Relaxed structures from a DFT study of these cases:
- (cyclopentadienyl)tris(dimethylamido)hafnium adsorbed on a full inhibitor layer of benzenethiol (bound by PhSH + OH* → C6H5S* + H2O; 4.2 per nm²) on amorphous HfO2 with 6.7 OH per nm²
- the reaction O-H* + HfCp(NMe2)3 → O-Hf(C5H5)(NMe2)2* + HNMe2 (HfCp(NMe2)3 = (cyclopentadienyl)tris(dimethylamido)hafnium) at a full inhibitor layer of benzenethiol (bound by PhSH + OH* → C6H5S* + H2O; 4.2 per nm²) on amorphous HfO2 with 6.7 OH per nm²
- the reaction [C6H5S]* + HfCp(NMe2)3 → NMe2* + [C6H5S]Hf(C5H5)(NMe2)2 (HfCp(NMe2)3 = (cyclopentadienyl)tris(dimethylamido)hafnium) at a full inhibitor layer of benzenethiol (bound by PhSH + OH* → C6H5S* + H2O; 4.2 per nm²) on amorphous HfO2 with 6.7 OH per nm²
- (cyclopentadienyl)tris(dimethylamido)hafnium adsorbed on a full inhibitor layer of benzenethiol (bound by PhSH + OH* → C6H5S* + H2O; 4.2 per nm²), less one molecule per cell, on amorphous HfO2 with 6.7 OH per nm²
- the reaction O-H* + HfCp(NMe2)3 → O-Hf(C5H5)(NMe2)2* + HNMe2 (HfCp(NMe2)3 = (cyclopentadienyl)tris(dimethylamido)hafnium) at a full inhibitor layer of benzenethiol (bound by PhSH + OH* → C6H5S* + H2O; 4.2 per nm²), less one molecule per cell, on amorphous HfO2 with 6.7 OH per nm²
- the reaction [C6H5S]* + HfCp(NMe2)3 → NMe2* + [C6H5S]Hf(C5H5)(NMe2)2 (HfCp(NMe2)3 = (cyclopentadienyl)tris(dimethylamido)hafnium) at a full inhibitor layer of benzenethiol (bound by PhSH + OH* → C6H5S* + H2O; 4.2 per nm²), less one molecule per cell, on amorphous HfO2 with 6.7 OH per nm²

They can include metastable forms and reference structures, such as a clean host or a free molecule. Learned potentials proposed many of the starting structures, and made any amorphous part.

A slab (C24H30Hf28O59S4), relaxed in r2SCAN+rVV10 with the first 49 atoms held:
145
Lattice="11.0452 0 0 -0.3012 10.8186 0 0 0 30" pbc="T T F"
H 3.936 6.808 6
O 4.147 7.473 6.655
H 0.503 1.544 7.021
H 2.618 3.776 7.005
O 1.034 0.885 7.479
O 1.971 3.436 7.627
H 6.892 8.544 7.691
O 1.544 9.102 7.87
O 9.528 8.735 8.066
Hf 3.057 7.979 8.209
H 4.377 10.627 8.22
O 2.018 6.307 8.3
O 4.565 9.685 8.312
O 6.901 8.257 8.61
Hf -0.088 9.996 8.559
O 10.165 4.413 8.75
Hf 2.333 1.742 8.914
O 4.261 1.958 8.916
Hf 1.026 4.792 8.981
H 6.879 6.044 8.958
O 9.872 0.572 9.287
O 6.962 5.309 9.578
O 7.571 2.533 9.751
Hf 8.725 8.243 9.782
O 1.72 0.124 9.932
Hf 5.617 9.168 10.042
O 1.548 3.061 10.13
Hf 8.717 4.309 10.109
O 3.958 7.954 10.117
Hf 5.618 2.347 10.356
O 9.403 6.454 10.389
O 10.53 9.066 10.431
O 5.564 0.263 10.567
Hf 8.797 1.012 10.78
O 7.66 9.826 10.836
O 0.983 5.385 10.872
O 5.046 4.194 10.951
O 6.887 7.56 10.973
O 9.74 2.813 11.216
Hf 6.206 5.764 11.69
O 1.466 8.172 11.661
Hf 0.733 10.249 11.7
Hf -0.152 6.857 11.828
Hf 0.517 3.438 11.92
O 7.726 4.499 11.956
O 4.279 2.079 12.061
O 6.846 1.814 12.203
Hf 3.387 7.977 12.179
O 5.192 9.052 12.168
O 9.992 0.191 12.25
O 1.023 1.505 12.358
O 4.177 6.144 12.352
O 10.284 5.042 12.606
O 2.815 10.205 12.594
Hf 5.132 0.302 12.687
Hf 7.376 8.705 12.748
Hf 4.001 3.951 12.759
O 9.405 8.123 12.808
O 2.035 4.113 13.159
O 6.82 6.876 13.431
O 5.78 4.345 13.538
O 6.664 10.445 13.535
Hf 7.444 3.162 13.583
O 0.454 9.916 13.724
O 0.386 6.863 13.925
Hf 10.805 1.079 13.994
O -0.041 3.16 14.227
O 2.976 8.108 14.249
O 8.861 1.773 14.268
O 3.829 2.824 14.569
Hf 10.255 5.151 14.598
O 4.447 0.152 14.667
H 5.597 5.14 14.741
O 8.278 4.74 14.822
Hf 10.148 8.61 14.754
Hf 2.241 10.104 14.767
O 7.895 8.733 14.916
O 6.49 1.907 15.004
O 1.588 1.226 15.082
Hf 1.898 3.379 15.104
Hf 7.911 0.215 15.156
O 3.18 5.219 15.304
Hf 7.493 6.684 15.337
O 9.607 10.537 15.342
Hf 1.896 6.847 15.411
O 5.707 5.676 15.601
O 9.517 6.842 15.645
O 0.76 5.015 15.872
O 0.927 8.633 15.859
Hf 4.728 1.765 15.959
H 8.821 2.373 16.745
O 3.031 3.179 16.938
Hf 4.288 5.145 17
O 5.494 3.401 17.104
H 6.457 3.506 17.147
O 3.016 6.869 17.19
S 3.149 10.64 17.277
H 0.259 10.306 17.392
S 6.944 0.141 17.493
C 8.379 2.55 17.722
S 6.454 6.835 17.69
H 2.729 2.907 17.823
H 9.35 4.452 17.918
H 2.979 7.483 17.93
C 0.853 0.189 18.161
C 2.2 0.505 18.333
C 7.512 1.617 18.304
C 8.681 3.735 18.386
H 9.021 7.962 18.383
H 1.258 5.013 18.488
H 9.899 0.527 18.831
C 10.942 0.782 18.975
C 6.991 7.77 19.076
C 8.31 8.217 19.163
C 2.578 1.394 19.345
C 1.324 5.55 19.428
H 10.296 6.082 19.41
H 3.627 1.63 19.499
S 4.02 4.851 19.531
C 6.999 1.874 19.578
C 8.13 4.005 19.634
H 6.341 1.144 20.037
C 0.264 1.697 19.956
C 0.185 6.145 19.955
H 5.057 7.735 20.012
C 1.609 1.998 20.142
H 8.339 4.943 20.134
C 2.547 5.635 20.106
C 6.077 8.096 20.079
C 7.302 3.061 20.23
C 8.703 9.003 20.238
H 9.727 9.351 20.295
H 10.551 2.175 20.565
H 1.915 2.713 20.895
H 6.865 3.261 21.201
C 0.231 6.81 21.175
C 6.482 8.88 21.15
C 7.791 9.343 21.232
C 2.588 6.321 21.327
H 10.379 7.255 21.587
H 3.53 6.386 21.859
C 1.44 6.894 21.857
H 5.764 9.136 21.922
H 8.102 9.961 22.066
H 1.492 7.41 22.809

A slab (C35H53Hf29N3O59S4), relaxed in r2SCAN+rVV10 with the first 49 atoms held:
183
Lattice="11.0452 0 0 -0.3012 10.8186 0 0 0 35" pbc="T T F"
H 3.936 6.808 6
O 4.147 7.473 6.655
H 0.503 1.544 7.021
H 2.618 3.776 7.005
O 1.034 0.885 7.479
O 1.971 3.436 7.627
H 6.892 8.544 7.691
O 1.544 9.102 7.869
O 9.528 8.735 8.066
Hf 3.057 7.979 8.209
H 4.377 10.627 8.22
O 2.018 6.307 8.3
O 4.565 9.685 8.311
O 6.901 8.257 8.61
Hf -0.088 9.996 8.559
O 10.165 4.413 8.75
Hf 2.333 1.742 8.914
O 4.261 1.958 8.916
Hf 1.026 4.792 8.981
H 6.879 6.044 8.958
O 9.872 0.572 9.287
O 6.962 5.309 9.578
O 7.571 2.533 9.751
Hf 8.725 8.243 9.782
O 1.72 0.124 9.932
Hf 5.617 9.168 10.042
O 1.548 3.061 10.13
Hf 8.717 4.309 10.109
O 3.958 7.954 10.117
Hf 5.618 2.347 10.356
O 9.403 6.454 10.389
O 10.53 9.066 10.431
O 5.564 0.263 10.567
Hf 8.797 1.012 10.78
O 7.66 9.826 10.836
O 0.983 5.385 10.872
O 5.046 4.194 10.951
O 6.887 7.56 10.973
O 9.74 2.813 11.216
Hf 6.206 5.764 11.69
O 1.466 8.172 11.661
Hf 0.733 10.249 11.7
Hf -0.152 6.857 11.828
Hf 0.517 3.438 11.92
O 7.726 4.499 11.956
O 4.279 2.079 12.061
O 6.846 1.814 12.203
Hf 3.387 7.977 12.179
O 5.192 9.052 12.168
O 10.011 0.197 12.224
O 1.035 1.516 12.37
O 4.175 6.143 12.39
O 10.299 5.046 12.601
O 2.806 10.199 12.561
Hf 5.157 0.313 12.681
Hf 4.011 3.927 12.781
O 9.364 8.106 12.78
Hf 7.349 8.687 12.771
O 2.061 4.105 13.224
O 5.795 4.332 13.541
O 6.728 6.869 13.489
O 6.674 10.444 13.537
Hf 7.476 3.166 13.555
O 0.433 9.915 13.707
O 0.348 6.921 13.931
Hf 10.79 1.079 13.98
O 8.858 1.746 14.196
O -0.055 3.155 14.243
O 2.936 8.143 14.254
O 4.413 0.229 14.589
Hf 10.303 5.132 14.578
O 3.882 2.958 14.713
O 8.316 4.747 14.725
Hf 10.09 8.599 14.73
Hf 2.247 10.135 14.701
O 7.894 8.699 14.909
O 6.516 1.928 14.966
H 5.783 4.74 15.046
H 4.266 6.16 15.009
O 1.576 1.209 15.114
Hf 7.921 0.215 15.156
Hf 1.919 3.266 15.202
O 9.593 10.526 15.303
Hf 7.464 6.582 15.351
O 3.534 5.782 15.513
Hf 1.8 6.97 15.484
O 0.925 5.11 15.726
O 9.482 6.806 15.663
O 5.953 5.197 15.921
O 0.845 8.704 15.867
Hf 4.879 1.767 16.04
H 7.413 3.227 16.914
O 2.76 3.569 16.989
S 3.444 10.431 17.037
H 9.388 4.648 17.144
C 8.347 2.79 17.236
Hf 4.306 4.752 17.348
C 9.479 3.586 17.353
S 6.986 0.339 17.489
O 5.292 3.063 17.488
C 8.411 1.437 17.583
S 6.183 7.105 17.558
H -0.16 6.02 17.674
C 10.684 3.064 17.801
H 0.515 3.692 17.898
C 9.631 0.91 18.039
S 2.579 6.956 18.021
C 10.754 1.717 18.136
H 0.897 9.474 18.091
H 9.389 10.678 18.297
H 0.647 1.297 18.471
C 2.654 10.595 18.594
C -0.011 6.257 18.717
H 8.717 8.046 18.668
C 6.585 8.181 18.889
C 1.429 9.996 18.877
C 1.231 6.723 19.141
H 9.039 5.748 19.261
C 7.903 8.428 19.271
H 4.522 8.582 19.307
H 4.604 0.906 19.358
H 5.78 3.073 19.494
H 8.125 3.616 19.538
O 4.296 4.808 19.506
C 3.645 0.458 19.595
H 2.342 3.331 19.577
H 7.008 4.998 19.62
H 3.736 5.59 19.635
C 9.997 6.096 19.623
C 5.544 8.73 19.639
H 7.26 1.402 19.94
C 7.368 4.113 20.145
C 0.915 10.081 20.164
H 0.986 4.25 20.257
N 6.236 3.199 20.408
C 8.166 9.142 20.432
H -0.03 9.603 20.38
C 1.729 3.471 20.466
C 1.395 7.059 20.488
H 1.185 2.536 20.648
H 9.191 9.296 20.743
C 6.773 1.877 20.791
H 2.319 7.507 20.819
C 5.819 9.433 20.801
C 3.132 0.517 20.878
C 10.17 6.405 20.966
H 7.824 4.408 21.091
H 4.154 7.298 21.132
H 5.972 1.244 21.156
H 6.7 6.617 21.224
C 7.129 9.627 21.216
C 1.611 10.736 21.173
C 0.353 6.897 21.39
H 4.996 9.814 21.395
H 3.694 1.042 21.636
H 7.508 1.998 21.583
N 2.531 3.821 21.63
Hf 4.529 4.182 21.706
H 9.349 6.301 21.666
C 4.602 6.715 21.915
C 5.959 6.348 21.962
H 7.341 10.156 22.138
H 1.207 10.781 22.178
H 0.497 7.188 22.426
H 0.941 4.763 22.653
C 1.659 3.944 22.785
H 1.072 3.024 22.928
N 4.828 2.631 23.081
C 6.162 5.589 23.133
C 3.957 6.196 23.06
H 2.874 1.878 23.319
H 6.895 3.033 23.302
H 2.911 6.305 23.299
H 7.099 5.169 23.464
H 2.221 4.116 23.704
H 6.4 1.422 23.817
C 3.843 1.855 23.808
C 6.089 2.478 23.78
C 4.923 5.493 23.816
H 4.152 0.801 23.897
H 4.75 4.967 24.743
H 3.713 2.228 24.839
H 6.024 2.826 24.826

A slab (C33H46Hf29N2O59S4), relaxed in r2SCAN+rVV10 with the first 49 atoms held:
173
Lattice="11.0452 0 0 -0.3012 10.8186 0 0 0 35" pbc="T T F"
H 3.936 6.808 6
O 4.147 7.473 6.655
H 0.503 1.544 7.021
H 2.618 3.776 7.005
O 1.034 0.885 7.479
O 1.971 3.436 7.627
H 6.892 8.544 7.691
O 1.544 9.102 7.869
O 9.528 8.735 8.066
Hf 3.057 7.979 8.209
H 4.377 10.627 8.22
O 2.018 6.307 8.3
O 4.565 9.685 8.311
O 6.901 8.257 8.61
Hf -0.088 9.996 8.559
O 10.165 4.413 8.75
Hf 2.333 1.742 8.914
O 4.261 1.958 8.916
Hf 1.026 4.792 8.981
H 6.879 6.044 8.958
O 9.872 0.572 9.287
O 6.962 5.309 9.578
O 7.571 2.533 9.751
Hf 8.725 8.243 9.782
O 1.72 0.124 9.932
Hf 5.617 9.168 10.042
O 1.548 3.061 10.13
Hf 8.717 4.309 10.109
O 3.958 7.954 10.117
Hf 5.618 2.347 10.356
O 9.403 6.454 10.389
O 10.53 9.066 10.431
O 5.564 0.263 10.567
Hf 8.797 1.012 10.78
O 7.66 9.826 10.836
O 0.983 5.385 10.872
O 5.046 4.194 10.951
O 6.887 7.56 10.973
O 9.74 2.813 11.216
Hf 6.206 5.764 11.69
O 1.466 8.172 11.661
Hf 0.733 10.249 11.7
Hf -0.152 6.857 11.828
Hf 0.517 3.438 11.92
O 7.726 4.499 11.956
O 4.279 2.079 12.061
O 6.846 1.814 12.203
Hf 3.387 7.977 12.179
O 5.192 9.052 12.168
O 10.008 0.196 12.226
O 1.033 1.515 12.369
O 4.178 6.144 12.399
O 10.297 5.043 12.599
O 2.809 10.203 12.561
Hf 5.149 0.308 12.687
Hf 4.01 3.92 12.788
O 9.365 8.11 12.774
Hf 7.349 8.694 12.766
O 2.059 4.096 13.221
O 5.797 4.326 13.545
O 6.739 6.869 13.479
O 6.672 10.445 13.545
Hf 7.482 3.16 13.557
O 0.439 9.919 13.706
O 0.345 6.918 13.915
Hf 10.793 1.079 13.982
O 8.863 1.748 14.208
O -0.056 3.154 14.246
O 2.942 8.149 14.249
O 4.415 0.208 14.604
Hf 10.299 5.127 14.577
O 3.878 2.944 14.726
O 8.316 4.744 14.739
Hf 10.093 8.605 14.72
Hf 2.249 10.135 14.716
H 4.213 6.136 14.836
O 7.898 8.699 14.904
O 6.528 1.922 14.967
H 5.795 4.791 14.981
O 1.573 1.209 15.119
Hf 7.92 0.219 15.167
Hf 1.916 3.268 15.208
Hf 7.486 6.597 15.338
O 9.594 10.523 15.302
O 3.512 5.741 15.372
Hf 1.791 6.96 15.451
O 0.908 5.111 15.725
O 9.5 6.813 15.657
O 5.933 5.261 15.865
O 0.85 8.699 15.85
Hf 4.898 1.749 16.052
O 2.73 3.633 16.995
H 7.364 3.254 17.108
S 3.404 10.461 17.097
Hf 4.31 4.796 17.221
C 8.311 2.814 17.385
O 5.26 3.103 17.415
H 9.344 4.68 17.359
S 6.971 0.342 17.503
C 9.44 3.609 17.52
C 8.397 1.439 17.633
S 6.283 7.116 17.569
H 10.843 6.162 17.785
C 10.665 3.064 17.888
S 2.642 6.912 17.922
H 0.934 9.298 17.946
C 9.63 0.891 18.017
H 0.498 3.691 17.985
C 10.754 1.698 18.132
H 9.405 10.646 18.204
H 0.659 1.257 18.406
C 2.563 10.504 18.644
H 8.794 8.117 18.733
C 0.09 6.264 18.823
C 1.376 9.787 18.804
C 6.653 8.172 18.922
C 1.41 6.587 19.14
H 4.562 8.473 19.321
C 7.956 8.475 19.32
O 4.641 5.093 19.386
H 5.043 5.978 19.352
H 4.348 0.913 19.62
H 6.729 3.264 19.639
H 9.182 5.807 19.571
C 3.436 0.337 19.738
H 2.686 3.366 19.738
C 5.574 8.664 19.663
C 10.2 6.073 19.834
H 6.945 1.585 20.112
C 0.793 9.69 20.057
H -0.09 9.076 20.172
H 1.198 4.085 20.37
C 6.789 2.598 20.503
C 1.762 6.744 20.483
C 8.168 9.229 20.466
H 1.566 2.362 20.632
C 1.994 3.368 20.598
H 2.769 7.055 20.725
C 5.803 9.411 20.807
H 9.177 9.467 20.777
C 2.828 0.244 20.985
H 7.685 2.863 21.094
C 10.558 6.222 21.169
C 7.098 9.691 21.221
C 1.363 10.323 21.156
N 5.569 2.664 21.289
Hf 4.497 4.382 21.331
H 6.782 6.592 21.37
H 4.951 9.778 21.367
C 0.823 6.564 21.487
H 3.265 0.776 21.821
N 2.68 3.697 21.845
H 4.353 7.566 21.923
H 9.82 6.085 21.951
H 5.728 0.748 22.15
C 6.083 6.177 22.084
H 0.905 10.239 22.136
H 7.279 10.271 22.118
C 5.628 1.796 22.442
C 4.79 6.689 22.368
H 1.115 6.705 22.522
H 0.934 4.174 22.931
H 7.174 4.427 22.924
C 6.292 5.049 22.91
H 4.724 1.892 23.048
C 1.822 3.528 22.987
H 6.492 2.036 23.088
H 1.459 2.491 23.051
C 4.202 5.874 23.356
C 5.127 4.858 23.693
H 3.214 5.996 23.772
H 2.356 3.754 23.911
H 4.97 4.065 24.409

A slab (C35H53Hf29N3O59S4), relaxed in r2SCAN+rVV10 with the first 49 atoms held:
183
Lattice="11.0452 0 0 -0.3012 10.8186 0 0 0 35" pbc="T T F"
H 3.936 6.808 6
O 4.147 7.473 6.655
H 0.503 1.544 7.021
H 2.618 3.776 7.005
O 1.034 0.885 7.479
O 1.971 3.436 7.627
H 6.892 8.544 7.691
O 1.544 9.102 7.87
O 9.528 8.735 8.066
Hf 3.057 7.979 8.209
H 4.377 10.627 8.22
O 2.018 6.307 8.3
O 4.565 9.685 8.311
O 6.901 8.257 8.61
Hf -0.088 9.996 8.559
O 10.165 4.413 8.75
Hf 2.333 1.742 8.914
O 4.261 1.958 8.916
Hf 1.026 4.792 8.981
H 6.879 6.044 8.958
O 9.872 0.572 9.287
O 6.962 5.309 9.578
O 7.571 2.533 9.751
Hf 8.725 8.243 9.782
O 1.72 0.124 9.932
Hf 5.617 9.168 10.042
O 1.548 3.061 10.13
Hf 8.717 4.309 10.109
O 3.958 7.954 10.117
Hf 5.618 2.347 10.356
O 9.403 6.454 10.389
O 10.53 9.066 10.431
O 5.564 0.263 10.567
Hf 8.797 1.012 10.78
O 7.66 9.826 10.836
O 0.983 5.385 10.872
O 5.046 4.194 10.951
O 6.887 7.56 10.973
O 9.74 2.813 11.216
Hf 6.206 5.764 11.69
O 1.466 8.172 11.661
Hf 0.733 10.249 11.7
Hf -0.152 6.857 11.828
Hf 0.517 3.438 11.92
O 7.726 4.499 11.956
O 4.279 2.079 12.061
O 6.846 1.814 12.203
Hf 3.387 7.977 12.179
O 5.192 9.052 12.168
O 9.993 0.192 12.247
O 1.025 1.506 12.362
O 4.179 6.144 12.357
O 10.284 5.039 12.605
O 2.81 10.202 12.596
Hf 5.137 0.308 12.691
Hf 7.381 8.705 12.747
Hf 4.001 3.947 12.764
O 9.401 8.123 12.815
O 2.034 4.123 13.169
O 6.829 6.874 13.435
O 5.778 4.353 13.542
O 6.674 10.449 13.527
Hf 7.44 3.168 13.575
O 0.44 9.911 13.721
O 0.382 6.86 13.927
Hf 10.802 1.078 13.991
O -0.038 3.155 14.235
O 2.97 8.092 14.244
O 8.856 1.769 14.256
O 3.824 2.821 14.564
Hf 10.255 5.152 14.599
O 4.448 0.146 14.664
O 8.28 4.738 14.827
H 5.615 5.118 14.791
Hf 10.151 8.613 14.769
Hf 2.234 10.093 14.755
O 7.881 8.741 14.93
O 6.477 1.911 14.963
Hf 7.9 0.223 15.15
O 1.579 1.206 15.089
Hf 1.907 3.374 15.118
Hf 7.489 6.689 15.337
O 3.155 5.183 15.392
Hf 1.9 6.837 15.419
O 9.596 10.546 15.356
O 5.742 5.662 15.64
O 9.511 6.844 15.648
O 0.744 5.009 15.889
O 0.919 8.631 15.86
Hf 4.731 1.763 15.97
H 8.769 2.467 16.515
O 3.037 3.018 16.947
H 6.483 3.522 16.995
O 5.53 3.39 17.079
Hf 4.303 5.173 17.083
O 3.019 6.94 17.183
S 3.24 10.497 17.197
H 0.717 0.496 17.34
S 6.869 0.323 17.499
C 8.627 2.533 17.589
H 9.945 4.223 17.744
S 6.455 6.826 17.747
H 3.151 7.71 17.747
H 2.672 2.702 17.783
C 1.132 0.484 18.341
C 7.78 1.645 18.266
C 9.292 3.542 18.282
H 8.659 8.604 18.38
C 2.464 0.111 18.537
H 1.847 4.877 18.831
N 3.939 4.839 19.078
C 6.79 7.85 19.136
C 7.949 8.625 19.2
H 10.36 1.12 19.276
C 0.346 0.828 19.436
H 10.159 6.99 19.492
C 7.612 1.799 19.646
C 2.606 4.562 19.557
C 9.136 3.673 19.656
H 5.943 4.689 19.681
C 2.991 0.069 19.833
H 2.449 3.482 19.759
C 4.939 4.453 20.041
H 1.505 7.314 20.013
H 3.718 10.575 19.979
H 4.958 7.305 20.133
H 6.952 1.121 20.173
H 4.914 3.365 20.242
H 9.664 4.45 20.194
C 5.866 7.896 20.184
C 8.289 2.8 20.33
C 8.19 9.422 20.309
H 9.105 10 20.357
H 2.396 5.089 20.496
C 10.49 6.98 20.524
C 0.871 0.797 20.723
C 0.788 7.167 20.812
C 2.193 0.41 20.919
H 4.792 4.976 20.999
H 8.518 6.654 21.313
C 6.112 8.707 21.285
H 8.15 2.9 21.401
C 7.277 9.466 21.356
C 9.568 6.783 21.548
H 0.252 1.068 21.57
H 2.606 0.367 21.92
C 1.234 7.14 22.137
H 5.382 8.74 22.086
H 3.698 3.117 22.17
H 7.473 10.088 22.222
H 1.294 4.283 22.351
H 6.967 5.134 22.413
S 2.973 7.264 22.437
H 5.875 3.815 22.836
C 10.001 6.796 22.868
C 3.178 3.347 23.088
C 1.908 3.964 23.179
C 6.439 4.651 23.247
C 0.301 6.983 23.164
H 9.287 6.668 23.674
H 6.931 7.194 23.669
H 7.205 4.254 23.931
N 5.574 5.596 23.926
Hf 3.558 5.619 24.182
H 0.632 7.004 24.197
C 3.645 3.11 24.402
C 6.38 6.683 24.471
C 1.583 4.093 24.55
H 4.59 2.662 24.67
H 0.683 4.536 24.948
H 5.754 7.42 24.973
H 7.119 6.302 25.193
H 2.297 8.39 25.156
C 2.656 3.569 25.307
N 3.375 6.738 25.867
C 2.665 7.979 26.096
H 2.712 3.533 26.385
H 3.328 8.729 26.554
H 1.811 7.845 26.779
H 4.54 5.321 26.904
C 3.96 6.231 27.091
H 4.649 6.966 27.534
H 3.199 5.994 27.851

A slab (C20H31Hf28NO59S3), relaxed in r2SCAN+rVV10 with the first 49 atoms held:
142
Lattice="11.0452 0 0 -0.3012 10.8186 0 0 0 35" pbc="T T F"
H 3.936 6.808 6
O 4.147 7.473 6.655
H 0.503 1.544 7.021
H 2.618 3.776 7.005
O 1.034 0.885 7.479
O 1.971 3.436 7.627
H 6.892 8.544 7.691
O 1.544 9.102 7.869
O 9.528 8.735 8.066
Hf 3.057 7.979 8.209
H 4.377 10.627 8.22
O 2.018 6.307 8.3
O 4.565 9.685 8.311
O 6.901 8.257 8.61
Hf -0.088 9.996 8.559
O 10.165 4.413 8.75
Hf 2.333 1.742 8.914
O 4.261 1.958 8.916
Hf 1.026 4.792 8.981
H 6.879 6.044 8.958
O 9.872 0.572 9.287
O 6.962 5.309 9.578
O 7.571 2.533 9.751
Hf 8.725 8.243 9.782
O 1.72 0.124 9.932
Hf 5.617 9.168 10.042
O 1.548 3.061 10.13
Hf 8.717 4.309 10.109
O 3.958 7.954 10.117
Hf 5.618 2.347 10.356
O 9.403 6.454 10.389
O 10.53 9.066 10.431
O 5.564 0.263 10.567
Hf 8.797 1.012 10.78
O 7.66 9.826 10.836
O 0.983 5.385 10.872
O 5.046 4.194 10.951
O 6.887 7.56 10.973
O 9.74 2.813 11.216
Hf 6.206 5.764 11.69
O 1.466 8.172 11.661
Hf 0.733 10.249 11.7
Hf -0.152 6.857 11.828
Hf 0.517 3.438 11.92
O 7.726 4.499 11.956
O 4.279 2.079 12.061
O 6.846 1.814 12.203
Hf 3.387 7.977 12.179
O 5.192 9.052 12.168
O 9.989 0.188 12.252
O 1.022 1.501 12.359
O 4.173 6.14 12.353
O 10.28 5.035 12.599
O 2.81 10.207 12.596
Hf 5.14 0.303 12.684
Hf 4.017 3.953 12.779
O 9.406 8.116 12.803
Hf 7.373 8.693 12.754
O 2.042 4.094 13.154
O 6.794 6.878 13.449
O 6.67 10.441 13.533
Hf 7.431 3.171 13.583
O 5.779 4.363 13.589
O 0.448 9.91 13.719
O 0.398 6.852 13.907
Hf 10.799 1.075 13.989
O -0.041 3.151 14.219
O 2.981 8.103 14.237
O 8.854 1.767 14.264
O 3.829 2.8 14.583
Hf 10.258 5.142 14.588
O 4.456 0.119 14.665
Hf 10.152 8.613 14.747
O 8.285 4.726 14.838
Hf 2.234 10.094 14.755
H 5.564 5.238 14.905
O 7.915 8.737 14.906
O 6.486 1.888 14.991
O 1.584 1.209 15.086
Hf 1.89 3.364 15.094
Hf 7.919 0.2 15.152
O 3.151 5.173 15.293
Hf 7.519 6.678 15.364
Hf 1.908 6.836 15.385
O 9.615 10.54 15.35
O 9.536 6.834 15.609
O 5.716 5.722 15.776
O 0.931 8.623 15.849
Hf 4.741 1.728 15.949
O 0.751 5.005 15.876
H 8.683 2.49 16.551
O 3 3.13 16.96
Hf 4.208 5.032 17.04
O 5.499 3.337 17.138
H 6.458 3.464 17.139
O 3.091 6.91 17.1
S 3.181 10.587 17.248
S 6.955 0.206 17.517
H 0.271 10.431 17.501
C 8.495 2.568 17.617
H 2.685 2.804 17.819
H 9.602 4.401 17.762
S 6.91 7.029 17.806
H 3.192 7.601 17.761
H 9.856 6.979 17.88
C 0.958 0.237 18.297
C 7.729 1.608 18.291
C 9.018 3.661 18.302
C 2.33 0.466 18.397
C 9.489 7.528 18.737
C 8.112 7.715 18.904
H 1.869 5.622 19.024
N 3.906 5.097 19.066
H 10.08 0.6 19.158
C 0.097 0.799 19.232
C 2.829 1.26 19.438
H 3.899 1.426 19.521
H 5.874 4.495 19.505
H 0.403 7.909 19.507
C 7.526 1.761 19.667
C 8.8 3.815 19.664
C 2.698 5.529 19.73
C 10.384 8.047 19.664
C 4.962 4.811 20.013
C 7.658 8.429 20.018
H 6.593 8.585 20.145
H 6.943 1.018 20.199
H 9.196 4.679 20.184
H 2.822 6.504 20.232
C 0.587 1.595 20.261
C 8.06 2.852 20.341
C 1.955 1.825 20.36
H 2.389 4.811 20.504
H 5.219 5.696 20.616
H 4.671 4.008 20.71
C 9.928 8.747 20.775
C 8.56 8.932 20.946
H 10.95 2.031 20.98
H 2.351 2.437 21.161
H 7.878 2.956 21.405
H 10.63 9.156 21.491
H 8.19 9.478 21.807

A molecule (C15H22HfN2S), relaxed in r2SCAN+rVV10:
41
C15H22HfN2S
S -0.173 0.1 -2.147
C -1.911 -0.021 -1.823
C -2.688 -0.939 -2.535
C -4.049 -1.056 -2.281
C -4.657 -0.263 -1.314
C -3.892 0.661 -0.611
C -2.532 0.788 -0.866
H -2.214 -1.564 -3.283
H -4.635 -1.775 -2.84
H -5.717 -0.36 -1.114
H -4.355 1.292 0.138
H -1.939 1.514 -0.32
Hf 0.834 -0.162 0.111
C -0.761 -1.187 1.809
C -0.871 -1.962 0.638
C 0.377 -2.595 0.414
C 1.259 -2.212 1.45
C 0.559 -1.328 2.307
H -1.54 -0.569 2.229
H -1.744 -2.042 0.009
H 0.61 -3.248 -0.414
H 2.288 -2.518 1.558
H 0.965 -0.851 3.187
C 3.82 0.83 -0.07
N 2.777 -0.098 -0.451
C 3.311 -1.202 -1.228
H 3.415 1.634 0.543
H 4.61 0.328 0.507
H 4.298 1.276 -0.954
H 4.073 -1.764 -0.668
H 2.519 -1.897 -1.519
H 3.776 -0.842 -2.155
C 0.897 2.722 0.222
N 0.568 1.591 1.084
C 0.047 2.055 2.348
H 1.645 3.374 0.693
H 1.303 2.386 -0.737
H 0.009 3.331 0.001
H -0.18 1.222 3.01
H -0.873 2.642 2.211
H 0.769 2.708 2.859
